Relaxed point defects in MgZnSn2As4 (I-4)

Each is one defect in a periodic cell, named by the atoms that it adds and removes. Nearby atoms may have rearranged, and its site needn't be the most stable one. Unless it was free, the lattice is the bulk crystal's, which may come from another functional.

One interstitial F atom (As24FMg6Sn12Zn6, charge +1), loosely relaxed in r2SCAN+rVV10:
49
Lattice="2.9711 -8.9134 -5.9239 2.9711 8.9134 -5.9239 8.9134 -2.9711 5.9239" pbc="T T T"
F 6.269 1.085 -10.261
Zn 5.991 -2.902 -8.965
Zn 5.841 3.122 -8.69
As 4.459 -4.291 -7.608
As 7.429 -1.52 -7.495
As 4.509 1.531 -7.423
Sn 5.99 -5.943 -6.382
Mg 8.78 -3.119 -5.877
Mg 14.806 -2.918 -5.85
Sn 5.974 -0.012 -5.947
Sn 11.929 -0.099 -5.82
As 13.405 -4.553 -4.461
As 4.393 -1.467 -4.459
As 7.585 1.394 -4.46
As 10.29 -1.558 -4.394
As 4.395 4.517 -4.42
As 7.246 -4.828 -4.236
As 5.16 -6.586 -4.043
Zn 2.939 -0.041 -3.075
Sn 6.04 2.98 -3.091
Sn 11.921 -3.014 -2.967
Zn 8.957 -0.04 -2.995
Sn 6.156 -8.84 -2.876
Zn 9.051 -6.001 -2.891
Sn 5.879 -2.952 -2.923
Zn 8.911 5.94 -2.914
As 4.499 1.343 -1.749
As 7.488 -1.412 -1.556
As 10.348 1.406 -1.553
As 10.374 -10.467 -1.527
As 10.375 -4.521 -1.488
As 1.55 -1.313 -1.484
As 7.44 4.528 -1.513
As 7.653 -7.353 -1.376
As 4.385 -4.451 -1.391
Mg 5.92 -0.006 -0.057
Mg 11.867 -6.005 0.009
Mg 6 -5.931 -0.006
Sn 8.883 -2.973 -0.01
Mg 11.885 0.012 -0.021
Sn 8.889 2.936 -0.044
Sn 2.946 -2.87 0.064
As 4.589 -1.512 1.55
As 10.458 -1.532 1.474
As 7.317 1.523 1.465
As 10.467 -7.48 1.589
As 7.345 -4.383 1.556
Sn 8.874 -0.012 2.884
Sn 8.918 -5.889 3.004

One interstitial F atom (As24FMg6Sn12Zn6, atomic moments summing to 0.5 μB), loosely relaxed in r2SCAN+rVV10:
49
Lattice="2.9711 -8.9134 -5.9239 2.9711 8.9134 -5.9239 8.9134 -2.9711 5.9239" pbc="T T T"
F 6.069 0.959 -10.303
Zn 5.931 -3.004 -8.933
Sn 9.01 -0.035 -8.82
Zn 5.817 3.022 -8.748
As 4.498 -4.382 -7.484
As 7.359 -1.579 -7.49
As 4.475 1.518 -7.403
Sn 6.061 -5.881 -6.043
Mg 8.962 -2.921 -5.973
Mg 2.993 -2.975 -5.926
Mg 14.719 -2.983 -5.927
Sn 5.975 -0.01 -5.936
As 13.391 -4.624 -4.455
As 7.583 -4.453 -4.426
As 10.387 -1.451 -4.405
As 4.416 -1.44 -4.415
As 7.563 1.419 -4.441
As 4.404 4.507 -4.422
As 5.036 -6.745 -3.831
Zn 8.927 -5.943 -2.966
Sn 5.965 -2.976 -2.975
Sn 11.926 -3.026 -2.992
Zn 2.973 -0.011 -3.017
Zn 8.962 -0.025 -3
Sn 5.989 2.96 -3.03
As 10.327 -10.454 -1.558
As 7.506 -1.4 -1.55
As 4.439 1.395 -1.61
As 10.353 1.413 -1.552
As 7.486 4.512 -1.55
As 7.561 -7.368 -1.467
As 4.385 -4.455 -1.472
As 10.361 -4.544 -1.53
As 1.548 -1.324 -1.488
Mg 5.965 -5.924 -0.044
Sn 8.926 -2.969 -0.03
Sn 2.969 -2.901 0.033
Mg 5.933 -0.018 -0.041
Mg 11.871 0.017 -0.007
Sn 8.853 2.9 -0.029
Sn 8.988 -8.903 0.053
As 7.371 -4.397 1.507
As 4.57 -1.532 1.539
As 10.474 -1.534 1.5
As 7.305 1.5 1.515
As 10.518 -7.443 1.576
Sn 8.901 -0.014 2.93
Sn 8.929 -5.894 2.986
Zn 5.96 -2.998 2.951

One interstitial F atom (As64FMg16Sn32Zn16, charge -1), relaxed in r2SCAN+rVV10:
129
Lattice="0 -11.8845 -11.8478 -11.8845 0 -11.8478 11.8845 0 -11.8478" pbc="T T T"
Mg 0.002 -11.879 -35.529
Sn 2.98 -11.877 -32.561
Zn 0 -8.916 -32.571
As -1.439 -10.327 -31.142
Sn 0.015 -11.866 -29.608
Mg -2.976 -8.928 -29.619
Mg 2.974 -8.904 -29.588
As -4.383 -10.468 -28.095
As 1.556 -10.43 -28.058
As -1.554 -7.396 -28.115
Sn -5.936 -8.917 -26.653
Sn 5.927 -8.909 -26.655
Zn 2.976 -11.87 -26.64
Sn 0.012 -8.865 -26.604
Zn 2.907 -5.962 -26.582
As -1.542 -4.519 -25.372
As -7.478 -10.475 -25.218
As -1.531 -10.489 -25.237
As 4.378 -10.436 -25.198
As -4.388 -7.363 -25.218
As 1.396 -7.228 -25.081
Mg 5.939 -11.877 -23.71
Sn -2.982 -8.971 -23.693
Sn -8.908 -8.916 -23.688
Sn 2.92 -8.854 -23.706
Sn 8.911 -8.919 -23.696
Mg -5.94 -5.949 -23.696
Mg 5.94 -5.947 -23.683
Sn -2.899 -3.058 -23.667
Mg -0.272 -5.729 -23.472
F -1.478 -4.644 -22.381
As -4.565 -10.364 -22.16
As 1.425 -10.359 -22.172
As -10.468 -10.341 -22.161
As 7.348 -10.345 -22.166
As -7.34 -7.494 -22.166
As 4.542 -7.503 -22.166
As -4.57 -4.403 -22.173
As 1.508 -4.38 -22.151
As -1.389 -1.532 -22.164
As -1.403 -7.645 -22.149
Sn -2.889 -5.91 -20.828
Zn 0.025 -8.981 -20.696
Zn -5.92 -8.897 -20.7
Zn 5.943 -8.923 -20.725
Sn -8.903 -5.944 -20.734
Sn 3.006 -5.949 -20.726
Sn 8.912 -5.947 -20.73
Zn -5.946 -2.981 -20.729
Zn 0.003 -3.009 -20.738
Zn 5.944 -2.968 -20.714
Sn -2.958 -0.008 -20.748
As -7.376 -10.306 -19.279
As -1.45 -10.332 -19.271
As 4.506 -10.333 -19.291
As -10.438 -7.507 -19.297
As -4.477 -7.464 -19.318
As 1.444 -7.508 -19.3
As 7.375 -7.505 -19.291
As -7.376 -4.387 -19.288
As -1.423 -4.39 -19.262
As 4.508 -4.379 -19.279
As -4.498 -1.569 -19.301
As 1.437 -1.549 -19.288
Sn -5.942 -11.875 -17.761
Mg -2.998 -8.894 -17.772
Mg 2.971 -8.918 -17.764
Sn -5.942 -5.969 -17.777
Sn 0.006 -5.95 -17.767
Sn 5.934 -5.94 -17.771
Mg -8.905 -2.977 -17.769
Mg -2.965 -2.981 -17.763
Mg 2.974 -2.954 -17.757
Mg 8.916 -2.969 -17.751
Sn -5.941 -0.015 -17.777
As -10.303 -4.529 -16.262
As -4.382 -4.525 -16.254
As 7.486 -4.515 -16.251
As -1.551 -1.43 -16.251
As 1.568 -10.465 -16.243
As -4.378 -10.45 -16.233
As -1.558 -7.38 -16.241
As 4.381 -7.377 -16.24
As -7.53 -7.346 -16.208
As 1.573 -4.52 -16.245
As -7.507 -1.431 -16.239
As 4.383 -1.418 -16.229
Zn 8.9 -5.967 -14.863
Sn 0.003 -8.921 -14.807
Zn -2.971 -5.946 -14.806
Zn 2.975 -5.942 -14.799
Sn -5.939 -2.987 -14.818
Sn 0.007 -2.976 -14.812
Sn 5.962 -2.946 -14.788
Zn -8.921 -0.011 -14.79
Zn -2.964 -0.009 -14.814
Zn 8.892 -0.014 -14.784
As -1.534 -10.479 -13.371
As -4.409 -7.354 -13.369
As 1.538 -7.358 -13.367
As -7.471 -4.537 -13.374
As -1.53 -4.536 -13.371
As 4.417 -4.532 -13.378
As -10.353 -1.424 -13.358
As -4.405 -1.419 -13.381
As 1.538 -1.414 -13.369
As 7.501 -1.431 -13.329
Sn -2.971 -2.975 -11.851
Sn 2.979 -2.978 -11.853
Mg -5.939 -0.007 -11.854
Mg 0.004 -5.945 -11.838
Sn -8.866 -2.957 -11.842
Mg -0.002 -0.001 -11.843
As -1.409 -7.49 -10.321
As -4.535 -4.397 -10.315
As 1.415 -4.399 -10.32
As -7.325 -1.518 -10.307
As -1.41 -1.546 -10.321
As 4.546 -1.549 -10.33
Zn 0.004 -2.971 -8.877
Sn -2.977 -0.003 -8.883
Sn 2.986 -0.011 -8.897
As -1.441 -4.379 -7.444
As -4.504 -1.559 -7.431
As 1.446 -1.562 -7.448
Sn 0.003 -5.947 -5.932
Sn 0.002 -0.001 -5.928
As -1.559 -1.405 -4.402
Sn 0.017 -2.961 -3.013
